Relaxed structures: Pm-3m SrMnO3(110) on Fd-3m Si(110)

1 cell of SrMnO3(110) on 2 of Si(110), with [1-10] along [001]; the film is strained by +1.4% and +1.4% in the plane and −0.5% along its normal. The learned potential PET-MAD placed the film on the substrate, for up to three pairs of terminations. DFT then relaxed up to 6 Å on each side of the interface, with the rest of the substrate held and the rest of the film rigid, and the same atoms of each slab alone.

The interface (4 H, 18 Mn, 54 O, 48 Si and 18 Sr atoms), relaxed in r2SCAN+rVV10:
142
Lattice="0 5.431 0 -7.6806 0 0 0 0 61.44" pbc="T T F"
H -7.673 2.223 6.921
H -3.832 2.223 6.921
H -5.749 4.58 6.921
H -1.909 4.58 6.921
Si -5.753 0.02 8.137
Si -1.913 0.02 8.137
Si -7.672 1.355 8.138
Si -3.832 1.355 8.138
Si -7.675 2.723 10.038
Si -3.835 2.723 10.038
Si -5.754 4.077 10.036
Si -1.914 4.077 10.036
Si -5.758 0.004 11.951
Si -1.918 0.004 11.951
Si -7.677 1.359 11.95
Si -3.836 1.359 11.95
Si -3.84 2.716 13.865
Si 0 2.716 13.865
Si -5.76 4.073 13.865
Si -1.92 4.073 13.865
Si -5.76 0 15.785
Si -1.92 0 15.785
Si -3.84 1.358 15.785
Si 0 1.358 15.785
Si -3.84 2.716 17.705
Si 0 2.716 17.705
Si -5.76 4.073 17.705
Si -1.92 4.073 17.705
Si -5.76 0 19.625
Si -1.92 0 19.625
Si -3.84 1.358 19.625
Si 0 1.358 19.625
Si -3.84 2.716 21.545
Si 0 2.716 21.545
Si -5.76 4.073 21.545
Si -1.92 4.073 21.545
Si -5.76 0 23.465
Si -1.92 0 23.465
Si -3.84 1.358 23.465
Si 0 1.358 23.465
Si -3.827 2.749 25.348
Si 0.001 2.69 25.439
Si -5.771 4.063 25.374
Si -1.896 4.08 25.393
Si -3.839 1.364 27.227
Si -5.744 0.02 27.25
Si -1.927 0.03 27.294
Si -7.666 1.353 27.424
Si -3.841 2.689 29.111
Si -1.943 4.048 29.165
Si -5.681 4.114 29.161
Si -7.643 2.861 29.278
O -5.641 4.874 30.614
O -1.847 4.718 30.683
O -0.008 2.591 30.96
O -3.611 3.046 31.939
Mn -1.8 3.139 31.927
Mn -5.568 3.167 31.925
Sr -7.529 0.341 32.033
Sr -3.711 0.389 32.034
O -1.619 1.729 33.11
O -5.73 1.679 33.178
O -5.733 4.505 33.361
O -1.61 4.508 33.356
O -3.669 0.453 34.512
Mn -5.639 0.448 34.599
Mn -1.739 0.433 34.612
O -7.53 0.497 34.717
Sr -7.511 3.15 34.728
Sr -3.696 3.173 34.656
O -5.567 1.87 35.913
O -1.797 1.888 35.895
O -5.579 4.565 35.983
O -1.789 4.594 35.978
Sr -7.522 0.475 37.283
Sr -3.682 0.475 37.283
O -7.521 3.189 37.281
Mn -5.602 3.19 37.283
O -3.681 3.189 37.281
Mn -1.762 3.19 37.283
O -5.601 1.83 38.614
O -1.761 1.83 38.614
O -5.602 4.548 38.614
O -1.761 4.548 38.614
O -7.521 0.473 39.947
Mn -5.602 0.474 39.95
O -3.681 0.473 39.947
Mn -1.762 0.474 39.95
Sr -7.522 3.191 39.949
Sr -3.682 3.191 39.949
O -5.602 1.832 41.28
O -1.761 1.832 41.28
O -5.601 4.546 41.281
O -1.761 4.546 41.281
Sr -7.522 0.475 42.615
Sr -3.682 0.475 42.615
O -7.521 3.189 42.613
Mn -5.602 3.19 42.616
O -3.681 3.189 42.613
Mn -1.762 3.19 42.616
O -5.601 1.83 43.947
O -1.761 1.83 43.947
O -5.602 4.548 43.946
O -1.761 4.548 43.946
O -7.521 0.473 45.279
Mn -5.602 0.474 45.282
O -3.681 0.473 45.279
Mn -1.762 0.474 45.282
Sr -7.522 3.191 45.281
Sr -3.682 3.191 45.281
O -5.602 1.832 46.612
O -1.761 1.832 46.612
O -5.601 4.546 46.613
O -1.761 4.546 46.613
Sr -7.522 0.475 47.947
Sr -3.682 0.475 47.947
O -7.521 3.189 47.946
Mn -5.602 3.19 47.948
O -3.681 3.189 47.946
Mn -1.762 3.19 47.948
O -5.602 1.779 49.208
O -1.761 1.778 49.208
O -5.601 4.506 49.364
O -1.761 4.505 49.364
O -7.521 0.484 50.637
Mn -5.602 0.506 50.639
O -3.682 0.484 50.637
Mn -1.762 0.504 50.639
Sr -7.522 3.242 50.59
Sr -3.681 3.243 50.59
O -5.601 1.996 51.756
O -1.76 1.995 51.755
O -5.603 4.762 52.203
O -1.764 4.762 52.2
Mn -5.601 3.13 53.191
Mn -1.76 3.128 53.192
O -7.523 3.435 53.234
O -3.68 3.434 53.234
Sr -7.522 0.636 53.477
Sr -3.682 0.636 53.478
O -5.603 1.912 54.433
O -1.763 1.908 54.433

The strained slab of Pm-3m SrMnO3(110) alone (18 Mn, 54 O and 18 Sr atoms), relaxed in r2SCAN+rVV10:
90
Lattice="0 5.431 0 -7.6806 0 0 0 0 38.4" pbc="T T F"
O -5.285 1.482 7.559
O -1.448 1.481 7.559
Sr -7.206 0.267 8.628
Sr -3.369 0.267 8.634
O -7.198 3.062 8.62
O -3.358 3.065 8.621
Mn -5.293 2.76 8.679
Mn -1.457 2.758 8.678
O -5.283 4.515 9.846
O -1.444 4.516 9.848
O -5.28 1.791 10.154
O -1.446 1.792 10.154
Mn -1.448 0.25 11.29
O -7.204 0.296 11.279
Mn -5.288 0.251 11.291
O -3.364 0.288 11.282
Sr -7.207 3.024 11.321
Sr -3.366 3.024 11.327
O -5.288 4.321 12.574
O -1.443 4.317 12.573
O -5.284 1.609 12.682
O -1.447 1.607 12.684
Sr -7.207 0.274 13.955
Sr -3.367 0.274 13.955
O -7.206 2.987 13.953
Mn -5.287 2.988 13.956
O -3.366 2.987 13.953
Mn -1.447 2.988 13.956
O -5.286 1.629 15.287
O -1.446 1.629 15.287
O -5.286 4.346 15.286
O -1.446 4.346 15.286
O -7.206 0.272 16.619
Mn -5.287 0.273 16.622
O -3.366 0.272 16.619
Mn -1.447 0.273 16.622
Sr -7.207 2.989 16.621
Sr -3.367 2.989 16.621
O -5.286 1.631 17.952
O -1.446 1.631 17.952
O -5.286 4.345 17.953
O -1.446 4.345 17.953
Sr -7.207 0.274 19.288
Sr -3.367 0.274 19.288
O -7.206 2.987 19.286
Mn -5.287 2.988 19.288
O -3.366 2.987 19.286
Mn -1.447 2.988 19.288
O -5.286 1.629 20.619
O -1.446 1.629 20.619
O -5.286 4.346 20.619
O -1.446 4.346 20.619
O -7.206 0.272 21.952
Mn -5.287 0.273 21.955
O -3.366 0.272 21.952
Mn -1.447 0.273 21.955
Sr -7.207 2.989 21.954
Sr -3.367 2.989 21.954
O -5.286 1.631 23.285
O -1.446 1.631 23.285
O -5.286 4.345 23.285
O -1.446 4.345 23.285
Sr -7.207 0.274 24.62
Sr -3.367 0.274 24.62
O -7.206 2.987 24.618
Mn -5.287 2.988 24.621
O -3.366 2.987 24.618
Mn -1.447 2.988 24.621
O -5.287 1.577 25.88
O -1.446 1.577 25.881
O -5.286 4.304 26.037
O -1.446 4.304 26.036
O -7.206 0.282 27.31
Mn -5.287 0.304 27.311
O -3.367 0.283 27.309
Mn -1.447 0.303 27.312
Sr -7.207 3.041 27.263
Sr -3.366 3.041 27.263
O -5.286 1.794 28.429
O -1.445 1.794 28.428
O -5.288 4.56 28.875
O -1.448 4.561 28.873
Mn -5.286 2.928 29.864
Mn -1.445 2.926 29.865
O -7.208 3.233 29.906
O -3.365 3.232 29.907
Sr -7.207 0.435 30.15
Sr -3.367 0.435 30.151
O -5.288 1.71 31.106
O -1.448 1.706 31.105
